Relaxed structures: I-4 Ni3P(110) on Fm-3m La(110)

3 cells of Ni3P(110) on 4 of La(110), with [1-11] along [1-1-2]; the film is strained by −0.6% and −3.0% in the plane and +2.1% along its normal. The learned potential PET-MAD placed the film on the substrate, for up to three pairs of terminations. DFT then relaxed up to 6 Å on each side of the interface, with the rest of the substrate held and the rest of the film rigid, and the same atoms of each slab alone.

The interface (28 La, 72 Ni and 24 P atoms), relaxed in r2SCAN+rVV10:
124
Lattice="3.7156 5.2547 0 -11.1469 5.2547 0 0 0 38.4" pbc="T T F"
La -7.438 5.223 7.541
La -3.722 5.223 7.541
La -0.006 5.223 7.541
La -7.438 10.478 7.541
La -1.872 2.608 9.166
La 1.843 2.608 9.166
La -5.588 7.863 9.166
La -1.872 7.863 9.166
La 0.002 0.001 11.026
La -7.429 5.256 11.026
La -3.714 5.256 11.026
La 0.002 5.256 11.026
La -5.573 2.627 12.889
La -1.858 2.627 12.889
La 1.858 2.627 12.889
La -5.573 7.882 12.889
La 0.129 0.485 14.804
La 0.138 5.131 14.76
La -3.797 5.412 14.819
La -7.593 4.577 14.935
La -7.413 7.824 15.951
La -1.863 2.57 16.791
La -4.939 2.753 17.458
La -5.37 6.193 17.468
La 1.681 4.323 17.704
La 0.915 1.319 18.34
La -1.854 5.202 18.336
La -4.448 9.004 18.335
Ni -7.237 8.027 19.748
Ni 1.482 6.209 19.847
Ni -4.664 4.641 19.924
P -3.002 3.105 20.011
Ni -0.851 3.122 19.995
Ni -3.324 6.807 20.045
Ni -7.098 5.363 20.337
Ni 1.52 3.493 20.424
Ni -9.54 4.919 20.351
P 3.188 4.873 20.416
P -5.45 6.788 20.355
Ni -0.898 6.996 20.441
P -6.201 3.365 20.861
P -0.094 4.981 20.913
P -8.696 6.831 20.991
Ni -2.303 4.892 21.252
Ni 0.228 1.474 21.387
Ni -4.619 8.499 21.427
Ni -2.151 2.396 22.099
Ni -4.325 3.533 22.142
Ni 1.852 5.26 22.191
Ni -6.772 7.067 22.156
Ni -4.535 5.936 22.259
Ni -7.041 9.405 22.372
Ni -0.248 3.68 22.704
Ni -2.622 7.243 22.666
Ni -6.599 4.475 22.796
Ni -8.815 5.484 22.761
Ni -0.458 6.172 22.785
Ni -9.158 7.966 22.851
Ni -2.593 4.781 23.646
Ni -0.133 1.275 23.725
Ni -5.062 8.282 23.737
P -3.355 2.717 23.924
P 2.784 4.491 24.034
P -5.84 6.227 23.99
Ni -4.882 4.216 24.608
P -0.659 4.861 24.59
Ni 1.246 5.994 24.616
P -9.313 6.614 24.625
Ni -7.385 7.723 24.607
P -3.085 8.359 24.578
Ni -1.432 2.9 24.99
Ni 1.036 3.456 25.01
Ni -7.589 5.183 24.996
Ni -3.877 6.398 24.989
Ni -1.388 6.945 24.974
Ni -6.37 9.899 25.005
Ni 0.34 1.504 26.384
Ni -3.488 2.866 26.354
Ni 2.705 4.618 26.354
Ni -2.137 5.007 26.384
Ni -5.965 6.369 26.354
Ni -4.614 8.51 26.384
Ni -5.947 3.515 26.718
Ni 0.246 5.267 26.718
Ni -8.424 7.018 26.718
P -1.776 1.437 26.753
P -4.253 4.94 26.753
P -6.73 8.443 26.753
P 1.16 3.309 27.331
P -7.509 5.061 27.331
P -1.317 6.812 27.331
Ni -1.044 3.245 27.66
Ni -9.713 4.997 27.66
Ni -3.521 6.749 27.66
Ni -3.083 1.721 28.537
Ni -5.56 5.224 28.537
Ni -8.037 8.727 28.537
Ni -0.871 0.642 28.654
Ni -3.348 4.145 28.654
Ni -5.825 7.648 28.654
Ni 1.023 2.002 29.038
Ni -7.647 3.753 29.038
Ni -1.454 5.505 29.038
Ni -5.446 2.721 29.08
Ni 0.747 4.473 29.08
Ni -7.923 6.224 29.08
Ni -1.312 3.043 30.041
Ni -9.982 4.795 30.041
Ni -3.789 6.546 30.041
P -2.141 1.053 30.479
P -4.618 4.556 30.479
P -7.096 8.059 30.479
Ni -3.76 2.495 30.866
Ni 2.433 4.246 30.866
Ni -6.237 5.998 30.866
P 0.618 3.115 31.045
P -8.051 4.867 31.045
P -1.859 6.618 31.045
Ni -0.117 1.147 31.119
Ni -2.594 4.65 31.119
Ni -5.071 8.153 31.119
Ni -6.312 3.443 31.22
Ni -0.12 5.194 31.22
Ni -8.789 6.946 31.22

The strained slab of I-4 Ni3P(110) alone (72 Ni and 24 P atoms), relaxed in r2SCAN+rVV10:
96
Lattice="3.7156 5.2547 0 -11.1469 5.2547 0 0 0 25.6" pbc="T T F"
Ni -4.581 4.171 7.227
Ni 1.612 5.923 7.227
Ni -7.058 7.675 7.227
Ni -0.759 2.845 7.32
Ni -9.429 4.596 7.319
Ni -3.236 6.348 7.32
P -2.858 2.796 7.372
P -5.335 6.299 7.372
P -7.812 9.802 7.372
Ni 1.668 3.231 7.608
Ni -7.002 4.982 7.608
Ni -0.809 6.734 7.608
P -6.2 2.965 7.968
P -0.008 4.716 7.968
P -8.677 6.468 7.968
Ni 0.313 1.1 8.397
Ni -2.165 4.603 8.397
Ni -4.642 8.106 8.397
Ni -1.964 2.042 9.387
Ni -4.182 3.139 9.372
Ni 2.01 4.891 9.372
Ni -4.442 5.545 9.386
Ni -6.659 6.643 9.371
Ni -6.919 9.048 9.386
Ni -0.046 3.373 9.79
Ni -8.716 5.125 9.79
Ni -2.523 6.876 9.79
Ni -6.509 4.083 9.91
Ni -0.316 5.835 9.911
Ni -8.986 7.586 9.91
Ni 0.044 0.922 10.789
Ni -2.433 4.425 10.789
Ni -4.91 7.928 10.788
P -3.217 2.37 11.127
P -5.694 5.873 11.127
P -8.171 9.376 11.127
Ni -4.768 3.875 11.743
P -0.483 4.498 11.692
Ni 1.425 5.626 11.743
P -9.153 6.25 11.692
Ni -7.245 7.378 11.743
P -2.96 8.001 11.692
Ni -1.256 2.536 12.119
Ni 1.211 3.08 12.102
Ni -7.459 4.832 12.102
Ni -3.734 6.039 12.119
Ni -1.266 6.583 12.103
Ni -6.211 9.543 12.119
Ni 0.49 1.133 13.498
Ni -3.339 2.495 13.468
Ni 2.854 4.247 13.468
Ni -1.988 4.636 13.498
Ni -5.816 5.998 13.468
Ni -4.465 8.139 13.498
Ni -5.797 3.144 13.832
Ni 0.395 4.896 13.832
Ni -8.274 6.648 13.832
P -1.627 1.066 13.867
P -4.104 4.569 13.867
P -6.581 8.072 13.867
P 1.31 2.938 14.445
P -7.36 4.69 14.445
P -1.168 6.441 14.445
Ni -0.894 2.875 14.774
Ni -9.564 4.626 14.774
Ni -3.372 6.378 14.774
Ni -5.411 4.853 15.651
Ni 0.782 6.605 15.651
Ni -7.888 8.356 15.651
Ni -3.199 3.774 15.768
Ni 2.994 5.525 15.768
Ni -5.676 7.277 15.768
Ni 0.896 4.102 16.194
Ni -1.305 5.134 16.152
Ni -7.774 5.853 16.194
Ni -9.975 6.885 16.152
Ni -1.581 7.605 16.194
Ni -3.782 8.637 16.152
Ni -1.163 2.672 17.155
Ni -3.64 6.176 17.155
Ni -6.117 9.679 17.155
P -4.469 4.185 17.593
P 1.723 5.937 17.593
P -6.946 7.688 17.593
Ni -3.611 2.124 17.98
Ni 2.582 3.875 17.98
Ni -6.088 5.627 17.98
Ni 0.032 0.776 18.233
P 0.768 2.744 18.159
Ni -2.445 4.279 18.233
P -7.902 4.496 18.159
P -1.71 6.247 18.159
Ni -4.922 7.782 18.233
Ni -6.163 3.072 18.334
Ni 0.03 4.824 18.334
Ni -8.64 6.575 18.334
